Relaxed point defects in In4TeSe3 (R-3m)

Each is one defect in a periodic cell, named by the atoms that it adds and removes. Nearby atoms may have rearranged, and its site needn't be the most stable one. Unless it was free, the lattice is the bulk crystal's, which may come from another functional.

One interstitial Te atom (In24Se18Te7, charge -2), loosely relaxed in r2SCAN+rVV10:
49
Lattice="0 4.7271 -8.6256 0 -9.4543 -8.6256 -12.2815 7.0907 0" pbc="T T T"
In -6.093 -1.252 -15.817
In -12.214 2.334 -15.793
Se -6.081 1.097 -14.603
Se -10.123 1.154 -14.647
Se -0.041 -2.465 -14.468
Te -3.997 -2.507 -14.445
Te -3.626 2.391 -11.745
Se -6.055 -1.479 -11.533
Te -12.121 2.329 -11.42
Se -8.219 2.401 -11.401
Se -3.983 -4.777 -11.179
Se -10.111 -1.175 -11.164
Se -1.982 -1.221 -11.159
Se -10.181 5.888 -11.177
In -5.976 1.097 -10.9
In -1.939 -5.952 -9.992
In -8.031 -2.319 -9.972
In -3.994 4.573 -9.988
In -4.069 -2.347 -9.923
In -12.22 4.725 -9.943
In -8.105 4.681 -9.945
In -10.194 8.218 -9.919
In -10.03 1.144 -9.835
In -2.011 1.094 -9.822
Se -5.046 0.702 -8.566
In -7.247 1.767 -7.699
In -1.927 -5.995 -7.238
In -8.057 -2.317 -7.177
In -4.094 4.442 -7.203
In -12.219 4.668 -7.164
In -10.135 8.226 -7.162
In -4.021 -2.321 -7.121
In -8.124 4.698 -7.14
In -10.263 1.077 -7.048
In -1.949 1.095 -7.043
Se -1.947 -3.674 -6.003
Se -10.2 3.499 -5.932
Se -1.949 3.507 -5.928
Se -8.117 7.092 -5.923
Se -6.118 3.56 -5.821
Te -8.163 -0.075 -5.554
Te -4.007 -0.006 -5.584
Te -12.09 7.001 -5.586
Te -8.12 4.677 -2.767
Se -6.029 1.118 -2.535
Se -1.951 1.137 -2.53
Se -12.185 4.689 -2.498
In -6 3.486 -1.336
In -12.16 7.065 -1.324

One interstitial Te atom (In24Se18Te7, charge -4), loosely relaxed in r2SCAN+rVV10:
49
Lattice="0 4.7271 -8.6256 0 -9.4543 -8.6256 -12.2815 7.0907 0" pbc="T T T"
In -12.275 2.201 -15.87
In -6.166 -1.086 -15.847
Se -12.175 4.504 -14.608
Te -4.063 -2.436 -14.546
Se -10.402 0.955 -14.495
Se -6.389 1.021 -14.348
Se -2.337 -1.003 -11.988
Te -4.05 2.397 -11.574
Se -4.076 -4.911 -11.453
Te -0.026 -4.403 -11.373
Se -9.939 6.042 -11.419
Se -6.338 -1.066 -11.3
Se -8.212 2.414 -11.15
Se -10.22 -1.022 -11.117
In -4.06 -2.337 -10.675
In -1.913 0.885 -10.183
In -3.99 4.78 -10.107
In -10.231 8.276 -10.069
In -0.06 -1.63 -10.002
In -6.098 1.251 -9.998
In -8.209 4.793 -9.959
In -2.018 -5.767 -9.931
In -10.324 1.385 -9.881
In -8.205 -2.22 -9.792
Te -2.847 -2.716 -8.238
In -5.381 -1.776 -7.533
In -2.169 0.702 -7.388
In -11.768 4.307 -7.38
In -3.959 4.585 -7.357
In -10.286 8.157 -7.28
In -6.093 1.222 -7.19
In -8.095 4.688 -7.193
In -1.839 -5.847 -7.134
In -10.212 1.195 -7.084
In -8.38 -2.541 -7.028
Se -2.016 3.302 -6.17
Se -8.178 7.079 -6.051
Se -6.001 3.608 -6.013
Te -12.276 6.846 -5.853
Se -4.161 0.151 -5.774
Se -1.175 -3.868 -5.659
Te -8.144 -0.071 -5.664
Se -9.776 3.406 -5.686
Te -8.145 4.93 -2.813
Se -1.954 1.287 -2.623
Se -12.251 4.78 -2.641
Se -6.102 1.264 -2.508
In -6.075 3.661 -1.373
In -12.249 7.127 -1.386

One interstitial Te atom (In24Se18Te7, charge +3, atomic moments summing to 0.7 μB), loosely relaxed in r2SCAN+rVV10:
49
Lattice="0 4.7271 -8.6256 0 -9.4543 -8.6256 -12.2815 7.0907 0" pbc="T T T"
In -6.154 -1.151 -15.912
In -12.269 2.185 -15.858
Se -10.175 1.132 -14.66
Se -12.244 4.672 -14.689
Se -6.242 1.118 -14.529
Te -4.118 -2.415 -14.423
In -12.154 4.778 -11.887
Se -2.038 -0.889 -11.706
Te 0 -5.009 -11.631
Se -4.131 -5.004 -11.544
Te -4.123 2.414 -11.454
Se -9.97 6.025 -11.459
Se -6.279 -1.093 -11.389
Se -8.154 2.343 -11.252
Se -10.193 -1.129 -11.201
In -4.151 -2.479 -10.985
In -2.148 -5.795 -9.995
In -8.175 -2.343 -10
In -10.153 1.225 -9.98
In -6.147 1.152 -9.967
In -2.066 1.198 -9.998
In -8.181 4.663 -9.996
In -4.102 4.825 -9.988
In -10.195 8.233 -10.017
Te -2.491 -2.379 -8.721
In -8.176 -2.37 -7.253
In -10.143 8.229 -7.25
In -2.037 -5.911 -7.226
In -2.133 1.088 -7.229
In -10.193 1.226 -7.212
In -6.139 1.187 -7.188
In -4.099 4.611 -7.247
In -8.187 4.772 -7.22
In -4.138 -2.257 -6.495
Se -6.162 3.541 -6.011
Se -2.06 3.486 -6.019
Se -8.143 7.107 -5.986
Se -9.985 3.423 -5.755
Te -8.184 -0.044 -5.709
Se -4.121 0.211 -5.734
Se -2.082 -3.792 -5.573
Te -12.271 7.373 -5.605
In -12.175 4.673 -5.327
Te -8.193 4.776 -2.903
Se -6.169 1.162 -2.599
Se -2.068 1.245 -2.575
Se -12.25 4.78 -2.539
In -6.149 3.523 -1.439
In -12.278 7.27 -1.369

One interstitial Te atom (In24Se18Te7, charge -1, atomic moments summing to 0.5 μB), loosely relaxed in r2SCAN+rVV10:
49
Lattice="0 4.7271 -8.6256 0 -9.4543 -8.6256 -12.2815 7.0907 0" pbc="T T T"
In -6.093 -1.3 -15.811
In -12.228 2.32 -15.785
Se -10.142 1.136 -14.619
Se -6.093 1.063 -14.598
Se -0.01 -2.434 -14.515
Te -3.994 -2.531 -14.419
Te -3.527 2.469 -11.83
Se -6.073 -1.449 -11.567
Te -12.122 2.347 -11.387
Se -8.236 2.397 -11.327
Se -3.998 -4.756 -11.186
Se -10.13 -1.191 -11.165
Se -1.968 -1.216 -11.154
In -5.935 1.162 -11.189
Se -10.147 5.885 -11.122
In -1.966 -5.941 -9.996
In -8.032 -2.292 -9.986
In -4.087 -2.313 -9.96
In -3.98 4.589 -10.021
In -10.066 1.108 -9.851
In -12.214 4.745 -9.908
In -8.078 4.685 -9.909
In -10.188 8.231 -9.889
In -2.023 1.108 -9.827
Se -5.008 0.95 -8.824
In -6.95 1.561 -7.304
In -1.958 -6.004 -7.246
In -8.086 -2.396 -7.19
In -4.063 -2.326 -7.155
In -4.044 4.45 -7.236
In -10.224 1.093 -7.061
In -12.214 4.653 -7.133
In -8.132 4.663 -7.111
In -10.182 8.204 -7.132
In -1.955 1.079 -7.031
Se -1.999 -3.664 -6.04
Se -10.189 3.469 -5.889
Se -1.953 3.494 -5.906
Se -8.136 7.049 -5.935
Se -6.087 3.597 -5.787
Te -4.149 0.039 -5.674
Te -8.245 -0.181 -5.48
Te -12.137 6.975 -5.547
Te -8.123 4.692 -2.749
Se -1.945 1.164 -2.558
Se -6.041 1.123 -2.528
Se -12.176 4.681 -2.482
In -5.999 3.499 -1.332
In -12.191 7.061 -1.32

One interstitial Te atom (In24Se18Te7, charge -3, atomic moments summing to 0.5 μB), relaxed in r2SCAN+rVV10:
49
Lattice="0 4.7271 -8.6256 0 -9.4543 -8.6256 -12.2815 7.0907 0" pbc="T T T"
In -6.119 -1.012 -15.832
In -12.257 2.196 -15.791
Se -12.166 4.545 -14.592
Te -4.038 -2.381 -14.455
Se -6.43 1.152 -14.437
Se -10.59 0.917 -14.2
Se -3.987 -5.025 -11.554
Se -6.069 -1.023 -11.59
Se -1.597 -1.037 -11.584
Te -4.005 2.402 -11.593
Te -12.228 2.43 -11.439
Se -10.166 -1.167 -11.191
Se -8.18 2.416 -11.245
Se -10.085 6.055 -11.212
In -3.874 -2.359 -10.978
In -1.971 1.102 -10.085
In -6.098 1.172 -10.094
In -4.006 4.776 -10.066
In -10.174 1.171 -9.974
In -12.158 4.844 -9.97
In -8.102 4.784 -10.032
In -2.034 -5.822 -9.923
In -10.13 8.378 -9.898
In -7.909 -1.983 -9.747
Te -3.076 -2.823 -8.404
In -5.54 -1.771 -7.672
In -2.197 0.927 -7.3
In -6.183 1.271 -7.279
In -4.081 4.647 -7.3
In -8.13 4.748 -7.266
In -1.839 -5.893 -7.152
In -10.228 1.174 -7.184
In -12.206 4.581 -7.207
In -8.67 -2.701 -7.082
In -10.275 8.248 -7.122
Se -2.112 3.384 -6.125
Se -10.049 3.532 -5.972
Se -6.129 3.606 -6.002
Se -8.14 7.097 -6.045
Se -4.245 0.108 -5.923
Te -8.191 -0.068 -5.764
Se -1.482 -3.837 -5.659
Te -0.087 -0.125 -5.729
Te -8.078 4.964 -2.686
Se -6.064 1.256 -2.597
Se -1.913 1.21 -2.533
Se -12.178 4.761 -2.532
In -5.974 3.644 -1.375
In -12.147 7.113 -1.308

One interstitial Se atom (In24Se19Te6, charge +2), loosely relaxed in r2SCAN+rVV10:
49
Lattice="0 4.7271 -8.6256 0 -9.4543 -8.6256 -12.2815 7.0907 0" pbc="T T T"
In -6.128 -1.169 -15.882
In -12.246 2.273 -15.857
Se -6.119 1.18 -14.659
Se -10.191 1.136 -14.608
Se -12.253 4.671 -14.642
Te -4.109 -2.345 -14.364
Se -1.998 -1.455 -11.462
Te -12.197 2.299 -11.532
Te -4.19 2.367 -11.484
Se -10.237 -1.214 -11.285
Se -6.137 -1.189 -11.251
Se -10.21 5.906 -11.264
Se -4.079 -4.748 -11.243
Se -8.154 2.345 -11.237
In -1.897 1.022 -10.908
In -4.096 -2.378 -10.051
In -12.213 4.694 -10.079
In -10.174 8.262 -10.095
In -2.027 -5.902 -10.038
In -8.195 -2.357 -10.033
In -10.162 1.124 -10.013
In -6.205 1.097 -9.954
In -8.164 4.704 -9.994
In -4.053 4.769 -9.992
Se -0.749 1.201 -8.326
In -2.001 -6.001 -7.25
In -4.04 -2.437 -7.264
In -12.261 4.409 -7.328
In -9.838 8.364 -7.317
In -8.17 -2.368 -7.243
In -10.231 1.122 -7.234
In -6.219 1.191 -7.192
In -8.178 4.708 -7.203
In -4.149 4.735 -7.222
In -2.388 1.417 -6.189
Te -12.204 7.022 -6.108
Se -2.025 -3.628 -5.984
Se -10.217 3.481 -5.979
Se -6.123 3.516 -5.965
Se -8.072 7.048 -5.915
Se -4.319 -0.149 -5.841
Te -8.215 -0.043 -5.666
Se -2.079 3.869 -5.732
Te -8.108 4.742 -2.942
Se -12.11 4.847 -2.856
Se -2.045 1.179 -2.661
Se -6.111 1.152 -2.599
In -0.003 0.021 -1.398
In -6.104 3.516 -1.401

One interstitial Se atom (In24Se19Te6, charge +4), relaxed in r2SCAN+rVV10:
49
Lattice="0 4.7271 -8.6256 0 -9.4543 -8.6256 -12.2815 7.0907 0" pbc="T T T"
In -6.231 -1.23 -16.021
In -0.055 -4.714 -15.859
Se -6.065 1.12 -14.73
Se -10.248 1.179 -14.695
Se -0.042 -2.355 -14.619
Te -4.102 -2.381 -14.526
Se -4.088 0.055 -12.959
Te -12.213 2.37 -11.581
Se -4.09 -4.699 -11.363
Se -8.15 2.35 -11.266
Te -4.083 2.351 -11.312
Se -10.235 -1.183 -11.179
Se -6.05 -1.104 -11.228
Se -2.098 -1.112 -11.211
Se -10.225 5.907 -11.188
In -2.05 -5.882 -10.162
In -8.175 -2.384 -10.112
In -12.275 4.706 -10.094
In -4.078 -2.436 -10.033
In -10.172 1.191 -10.013
In -8.132 4.712 -10.032
In -4.09 5.009 -10.05
In -10.283 8.281 -10.018
In -6.247 1.199 -9.862
In -1.926 1.196 -9.852
In -1.97 -5.96 -7.388
In -4.105 -2.259 -7.302
In -8.208 -2.343 -7.169
In 0.001 -2.344 -7.153
In -10.305 1.175 -7.24
In -4.097 4.458 -7.237
In -8.142 4.742 -7.241
In -10.182 8.262 -7.244
In -6.142 1.149 -7.089
In -2.049 1.155 -7.08
Se -2.164 -3.619 -6.074
Se -10.23 3.545 -6.069
Se -8.158 7.1 -6
Se -4.097 -0.041 -5.9
Se -6.145 3.53 -5.928
Se -2.054 3.534 -5.919
Te -8.264 -0.01 -5.674
Te -12.215 7.08 -5.66
Te -8.244 4.731 -2.971
Se -6.141 1.195 -2.731
Se -2.036 1.2 -2.722
Se -0.027 -2.378 -2.637
In -6.131 3.565 -1.543
In -0.05 -0.021 -1.398

One interstitial Se atom (In24Se19Te6, charge -2), loosely relaxed in r2SCAN+rVV10:
49
Lattice="0 4.7271 -8.6256 0 -9.4543 -8.6256 -12.2815 7.0907 0" pbc="T T T"
In -6.277 -1.286 -15.964
In -0.118 -4.78 -15.825
Se -10.309 1.11 -14.672
Se -6.235 1.063 -14.72
Se -0.105 -2.418 -14.584
Te -4.225 -2.44 -14.42
Se -2.284 -1.093 -11.558
Te -12.198 2.461 -11.502
Te -4.13 2.48 -11.487
Se -10.01 5.95 -11.41
Se -6.236 -1.165 -11.305
Se -4.037 -4.653 -11.241
Se -10.237 -1.167 -11.192
Se -8.181 2.389 -11.246
In -7.769 4.936 -10.238
In -4.061 -2.244 -10.105
In -2.081 1.022 -10.114
In -6.175 1.167 -10.077
In -4.099 4.892 -10.067
In -10.287 8.171 -10.068
In -8.197 -2.317 -10.01
In -10.199 1.208 -9.967
In -1.967 -5.666 -9.926
In -10.967 4.302 -9.513
Se -0.993 -1.987 -8.676
In -8.575 4.63 -7.533
In -8.259 -2.478 -7.265
In -4.117 -2.41 -7.31
In -6.173 1.119 -7.306
In -2.1 1.101 -7.328
In -4.3 4.665 -7.318
In -10.368 8.188 -7.277
In -10.358 1.165 -7.16
In -2.11 -5.841 -7.146
In -0.21 -2.447 -6.303
Se -6.4 3.509 -6.204
Se -4.143 -0.042 -6.057
Se -2.228 3.511 -6.087
Se -8.321 6.958 -6.15
Te -8.221 -0.094 -5.781
Se -10.274 3.387 -5.7
Se -2.438 -3.682 -5.638
Te -0.097 0.234 -5.491
Se -5.824 1.409 -3.006
Te -8.208 4.761 -2.866
Se -0.037 -2.36 -2.588
Se -1.982 1.347 -2.473
In -6.065 3.552 -1.489
In -12.278 7.106 -1.346

One interstitial Se atom (In24Se19Te6, charge -4), loosely relaxed in r2SCAN+rVV10:
49
Lattice="0 4.7271 -8.6256 0 -9.4543 -8.6256 -12.2815 7.0907 0" pbc="T T T"
In -6.945 -1.111 -16.416
In -0.009 -4.776 -15.793
Te -4.395 -2.348 -14.88
Se -6.291 1.04 -14.849
Se -0.117 -2.305 -14.731
Se -10.249 1.234 -14.615
Se -3.877 -4.563 -11.648
Te -3.958 2.371 -11.647
Te -12.155 2.505 -11.611
Se -6.085 -1.113 -11.376
Se -1.928 -1.077 -11.266
Se -8.139 2.465 -11.346
Se -10.121 6.035 -11.173
Se -10.194 -1.05 -11.029
In -1.992 -5.727 -10.165
In -4.013 -2.326 -10.186
In -6.086 1.258 -10.191
In -8.045 -2.421 -10.14
In -4.055 4.717 -10.087
In -10.152 1.396 -9.991
In -8.117 4.826 -10.042
In -1.873 1.265 -9.938
In -12.183 4.868 -9.919
In -9.564 8.318 -9.506
Se -11.48 7.422 -7.928
In -2.168 -5.985 -7.435
In -8.327 -2.467 -7.382
In -4.22 -2.531 -7.4
In -6.263 1.125 -7.45
In -4.092 4.566 -7.316
In -10.367 1.306 -7.244
In -8.167 4.705 -7.242
In -0.074 -2.316 -7.127
In -1.945 1.019 -7.149
Se -4.335 -0.135 -6.27
Se -2.243 -3.748 -6.147
Se -6.122 3.379 -6.105
Se -2.076 3.474 -5.984
Te -8.294 -0.017 -5.9
Se -10.238 3.594 -5.94
Se -7.91 6.876 -5.841
In -10.549 7.848 -5.355
Te -1.032 -0.636 -5.062
Te -8.165 4.826 -3.226
Se -6.052 1.196 -2.719
Se -1.991 1.277 -2.546
Se -11.966 4.721 -2.358
In -5.947 3.763 -1.776
In -12.263 7.082 -1.296

One interstitial Se atom (In24Se19Te6, charge -1, atomic moments summing to 0.5 μB), loosely relaxed in r2SCAN+rVV10:
49
Lattice="0 4.7271 -8.6256 0 -9.4543 -8.6256 -12.2815 7.0907 0" pbc="T T T"
In -0.053 -4.759 -15.865
In -6.21 -1.187 -15.859
Se -10.252 1.136 -14.694
Se -0.027 -2.372 -14.649
Se -6.183 1.151 -14.631
Te -4.149 -2.404 -14.377
Te -0.069 -4.837 -11.721
Se -2.284 -1.131 -11.548
Te -4.148 2.458 -11.507
Se -10.084 6.026 -11.496
Se -6.231 -1.164 -11.29
Se -8.198 2.371 -11.315
Se -4.131 -4.709 -11.231
Se -10.238 -1.205 -11.228
In -4.073 -2.283 -10.089
In -2.096 1.015 -10.135
In -10.258 1.2 -10.105
In -6.183 1.17 -10.073
In -8.143 4.767 -10.128
In -8.196 -2.321 -10.006
In -11.368 4.265 -10.014
In -4.128 4.794 -9.983
In -10.329 8.204 -10.029
In -2.063 -5.743 -9.949
Se -0.995 -1.957 -8.632
In -8.192 -2.445 -7.259
In -4.08 -2.386 -7.275
In -2.081 1.118 -7.338
In -10.321 1.181 -7.312
In -6.122 1.166 -7.294
In -8.229 4.721 -7.317
In -2.065 -5.814 -7.156
In -4.164 4.679 -7.234
In -10.31 8.194 -7.237
In -0.135 -2.405 -6.289
Se -2.11 3.508 -6.057
Se -4.114 -0.008 -6.034
Se -6.213 3.502 -6.037
Se -8.246 7.05 -6.025
Se -10.15 3.454 -5.92
Te -8.22 -0.024 -5.834
Se -2.351 -3.663 -5.631
Te -0.072 0.259 -5.488
Te -8.235 4.74 -2.842
Se -6.088 1.243 -2.68
Se -0.048 -2.369 -2.614
Se -2.088 1.286 -2.498
In -0.036 0.019 -1.394
In -6.14 3.55 -1.385

One interstitial Se atom (In24Se19Te6, charge -3, atomic moments summing to 0.6 μB), relaxed in r2SCAN+rVV10:
49
Lattice="0 4.7271 -8.6256 0 -9.4543 -8.6256 -12.2815 7.0907 0" pbc="T T T"
In -6.991 -1.101 -16.395
In -0.02 -4.798 -15.78
Te -4.446 -2.354 -14.837
Se -6.278 1.039 -14.84
Se -0.155 -2.32 -14.745
Se -10.257 1.256 -14.494
Se -3.868 -4.564 -11.655
Te -3.955 2.367 -11.632
Te -12.186 2.504 -11.598
Se -6.09 -1.125 -11.359
Se -1.924 -1.077 -11.259
Se -8.12 2.466 -11.295
Se -10.211 -1.086 -11.156
Se -10.111 6.036 -11.195
In -8.082 -2.411 -10.167
In -4.007 -2.339 -10.188
In -6.067 1.237 -10.158
In -2.02 -5.728 -10.139
In -4.061 4.718 -10.083
In -10.167 1.35 -10.046
In -8.107 4.85 -10.028
In -12.167 4.864 -9.957
In -1.879 1.26 -9.945
In -9.545 8.316 -9.579
Se -11.425 7.501 -7.96
In -2.224 -5.953 -7.4
In -8.333 -2.543 -7.393
In -4.214 -2.518 -7.399
In -6.222 1.112 -7.41
In -10.389 1.239 -7.289
In -4.112 4.576 -7.312
In -0.046 -2.3 -7.17
In -1.965 1.035 -7.151
In -8.199 4.714 -7.224
Se -4.293 -0.141 -6.204
Se -2.209 -3.688 -6.134
Se -6.148 3.392 -6.094
Se -10.264 3.54 -5.995
Se -2.091 3.468 -5.984
Te -8.304 -0.069 -5.942
Se -8.027 6.908 -5.77
In -10.543 7.946 -5.49
Te -0.857 -0.557 -5.066
Te -8.127 4.812 -3.206
Se -6.051 1.2 -2.716
Se -1.977 1.266 -2.507
Se -11.963 4.71 -2.368
In -5.903 3.748 -1.732
In -12.233 7.067 -1.296

In in place of one Te atom (In25Se18Te5, charge +1), relaxed in r2SCAN+rVV10:
48
Lattice="0 4.7271 -8.6256 0 -9.4543 -8.6256 -12.2815 7.0907 0" pbc="T T T"
In -6.163 -1.126 -15.858
In -12.279 2.441 -15.942
Se -10.205 1.215 -14.768
Se -6.122 1.195 -14.591
Se -12.223 4.664 -14.495
Te -4.13 -2.359 -14.322
In -12.262 0.615 -12.651
Te -4.126 2.344 -11.502
Se -10.301 5.812 -11.264
Se -3.955 -4.726 -11.212
Se -1.913 -1.36 -11.231
Se -6.091 -1.156 -11.243
Se -8.349 2.397 -11.218
Se -10.237 -0.955 -11.057
In -1.976 1.074 -10.121
In -10.283 8.202 -10.11
In -8.141 -2.294 -10.016
In -4.044 -2.341 -9.987
In -6.273 1.197 -10.026
In -12.192 4.33 -10.027
In -4.173 4.731 -10.024
In -8.214 4.763 -10.003
In -10.576 1.578 -9.94
In -2.076 -5.86 -9.76
In -2.073 1.163 -7.339
In -4.189 4.753 -7.252
In -10.194 8.274 -7.328
In -4.062 -2.36 -7.189
In -8.08 -2.309 -7.244
In -6.124 1.229 -7.243
In -10.264 1.251 -7.158
In -12.242 4.707 -7.217
In -8.213 4.737 -7.199
In -1.947 -5.856 -6.951
Se -2.068 3.563 -6.151
Se -4.079 0.043 -6.025
Se -6.148 3.556 -5.973
Se -8.196 7.138 -6.017
Se -2.013 -3.477 -5.878
Se -10.224 3.589 -5.884
Te -8.166 0.028 -5.713
Te -12.274 7.196 -5.742
Te -8.168 4.769 -2.879
Se -12.276 4.759 -2.694
Se -6.167 1.214 -2.637
Se -2.082 1.306 -2.507
In -6.081 3.556 -1.397
In -12.271 7.1 -1.439

In in place of one Te atom (In25Se18Te5, charge +3), relaxed in r2SCAN+rVV10:
48
Lattice="0 4.7271 -8.6256 0 -9.4543 -8.6256 -12.2815 7.0907 0" pbc="T T T"
In -0.003 -4.684 -16.062
In -6.178 -1.153 -15.878
Se -10.33 1.19 -14.7
Se -6.176 1.169 -14.61
Se -0.002 -2.483 -14.533
Te -4.145 -2.378 -14.322
In -12.279 1.45 -12.472
Te -4.131 2.381 -11.561
Se -6.128 -1.177 -11.252
Se -1.994 -1.222 -11.256
Se -10.225 -1.081 -11.317
Se -8.31 2.369 -11.252
Se -10.282 5.867 -11.256
Se -3.974 -4.723 -11.25
In -2.044 1.205 -10.077
In -10.241 8.299 -10.081
In -4.076 -2.353 -9.997
In -8.171 -2.346 -10.045
In -6.2 1.177 -10.043
In -8.2 4.738 -9.993
In -4.113 4.742 -10.04
In -2.196 -6.005 -9.822
In -10.066 1.08 -9.808
In -12.277 5.041 -9.805
In -2.08 1.141 -7.281
In -6.107 1.209 -7.256
In -10.206 8.23 -7.285
In -8.167 -2.36 -7.23
In -4.131 -2.36 -7.208
In -8.156 4.731 -7.204
In -4.121 4.727 -7.227
In -2.001 -5.912 -7.017
In -0.001 -2.491 -7.036
In -10.279 1.177 -7.008
Se -1.955 3.554 -6.072
Se -4.094 0.015 -6.003
Se -6.112 3.529 -5.982
Se -8.192 7.108 -6.002
Se -2.091 -3.554 -5.902
Se -10.194 3.536 -5.896
Te -0.001 -0.002 -5.756
Te -8.135 -0.016 -5.691
Te -8.15 4.742 -2.934
Se -0.002 -2.369 -2.705
Se -2.063 1.278 -2.693
Se -6.152 1.189 -2.622
In -0.003 0.018 -1.57
In -6.081 3.543 -1.41

In in place of one Te atom (In25Se18Te5, charge -1), relaxed in r2SCAN+rVV10:
48
Lattice="0 4.7271 -8.6256 0 -9.4543 -8.6256 -12.2815 7.0907 0" pbc="T T T"
In -0.002 -4.675 -15.996
In -6.159 -1.189 -15.782
Se -10.241 1.18 -14.755
Se 0.001 -2.388 -14.673
Se -6.143 1.174 -14.586
Te -4.096 -2.39 -14.287
In -12.275 1.25 -12.381
Te -4.047 2.391 -11.45
Se -4.259 -4.669 -11.251
Se -8.025 2.424 -11.252
Se -1.931 -1.342 -11.176
Se -6.127 -1.109 -11.212
Se -10.358 5.747 -11.176
Se -10.238 -0.956 -11.145
In -1.989 -5.415 -10.069
In -0.006 -3.104 -10.054
In -1.961 1.058 -10.066
In -10.295 1.67 -10.072
In -10.324 8.151 -10.064
In -8.206 -2.259 -10.018
In -4.089 -2.331 -9.997
In -8.201 4.759 -9.998
In -4.079 4.831 -10.019
In -6.119 1.21 -9.929
In -2.083 -5.893 -7.271
In -2.051 1.125 -7.28
In -10.194 1.195 -7.274
In -12.28 4.569 -7.268
In -10.229 8.213 -7.279
In -4.049 -2.408 -7.188
In -8.115 -2.341 -7.239
In -6.115 1.175 -7.153
In -8.237 4.68 -7.189
In -4.163 4.746 -7.24
Se -2.04 3.543 -6.125
Se -4.059 -0.011 -5.972
Se -6.14 3.54 -5.963
Se -8.217 7.08 -5.975
Se -2.063 -3.586 -5.892
Se -10.221 3.5 -5.89
Te 0.001 -0.056 -5.76
Te -8.179 -0.021 -5.659
Te -8.238 4.755 -2.823
Se -0.001 -2.348 -2.66
Se -6.159 1.25 -2.588
Se -2.048 1.416 -2.517
In -0.004 0.061 -1.499
In -6.165 3.567 -1.307

In in place of one Te atom (In25Se18Te5, charge -3), relaxed in r2SCAN+rVV10:
48
Lattice="0 4.7271 -8.6256 0 -9.4543 -8.6256 -12.2815 7.0907 0" pbc="T T T"
In -12.278 2.351 -15.945
In -6.136 -1.227 -15.777
Se 0.001 -2.413 -14.696
Se -10.225 1.145 -14.668
Se -6.133 1.142 -14.581
Te -4.112 -2.416 -14.247
In -0.004 -4.663 -12.372
Te -4.097 2.382 -11.403
Se -4.141 -4.713 -11.183
Se -10.21 -1.191 -11.218
Se -2.065 -1.173 -11.201
Se -6.155 -1.138 -11.18
Se -8.138 2.379 -11.188
Se -10.218 5.918 -11.201
In -1.666 -5.669 -10.227
In -0.001 -2.799 -10.199
In -10.616 1.421 -10.237
In -4.084 -2.359 -9.996
In -8.21 -2.281 -9.96
In -2.012 1.124 -9.988
In -8.196 4.732 -10.002
In -4.068 4.812 -9.962
In -10.267 8.214 -9.985
In -6.196 1.195 -9.929
In -2.102 -5.96 -7.393
In -0.004 -2.42 -7.363
In -10.183 1.136 -7.401
In -8.146 -2.376 -7.187
In -4.051 -2.431 -7.198
In -6.147 1.131 -7.152
In -2.062 1.124 -7.214
In -8.236 4.661 -7.206
In -4.14 4.714 -7.192
In -10.224 8.215 -7.212
Se -2.055 3.511 -6.051
Se -2.036 -3.608 -5.99
Se -4.086 -0.047 -5.958
Se -10.25 3.483 -5.994
Se -6.154 3.504 -5.964
Se -8.196 7.043 -5.963
Te -0.003 -0.03 -5.695
Te -8.175 -0.046 -5.623
Te -8.187 4.745 -2.778
Se -6.123 1.225 -2.559
Se -2.069 1.177 -2.593
Se -12.278 4.68 -2.614
In -12.28 7.092 -1.476
In -6.085 3.557 -1.304

In in place of one Te atom (In25Se18Te5, charge -2, atomic moments summing to 0.6 μB), relaxed in r2SCAN+rVV10:
48
Lattice="0 4.7271 -8.6256 0 -9.4543 -8.6256 -12.2815 7.0907 0" pbc="T T T"
In 0 -4.76 -15.962
In -6.16 -1.226 -15.792
Se -10.217 1.132 -14.718
Se 0.001 -2.459 -14.646
Se -6.149 1.145 -14.605
Te -4.1 -2.411 -14.298
In 0 -4.806 -12.366
Te -4.066 2.385 -11.441
Se -4.204 -4.703 -11.212
Se -1.981 -1.284 -11.175
Se -10.233 -1.051 -11.197
Se -6.131 -1.132 -11.215
Se -8.075 2.388 -11.217
Se -10.304 5.802 -11.174
In -1.83 -5.536 -10.153
In -10.451 1.556 -10.161
In -0.006 -2.898 -10.003
In -4.093 -2.358 -9.997
In -8.22 -2.258 -10.02
In -1.985 1.083 -10.041
In -8.192 4.729 -9.998
In -4.066 4.832 -10.015
In -10.294 8.171 -10.04
In -6.138 1.191 -9.94
In -2.055 -5.935 -7.323
In -2.06 1.109 -7.258
In -10.225 1.155 -7.331
In -10.22 8.196 -7.258
In -0.001 -2.46 -7.213
In -8.146 -2.381 -7.246
In -4.052 -2.436 -7.193
In -6.119 1.137 -7.163
In -8.233 4.653 -7.194
In -4.138 4.709 -7.24
Se -2.062 3.498 -6.09
Se -4.07 -0.049 -5.966
Se -6.136 3.507 -5.978
Se -8.208 7.041 -5.968
Se -2.062 -3.616 -5.912
Se -10.221 3.471 -5.914
Te -8.181 -0.048 -5.676
Te -0.001 -0.017 -5.704
Te -8.218 4.746 -2.818
Se -6.153 1.227 -2.59
Se -2.052 1.316 -2.565
Se -12.279 4.718 -2.631
In 0.001 0.054 -1.486
In -6.145 3.551 -1.318
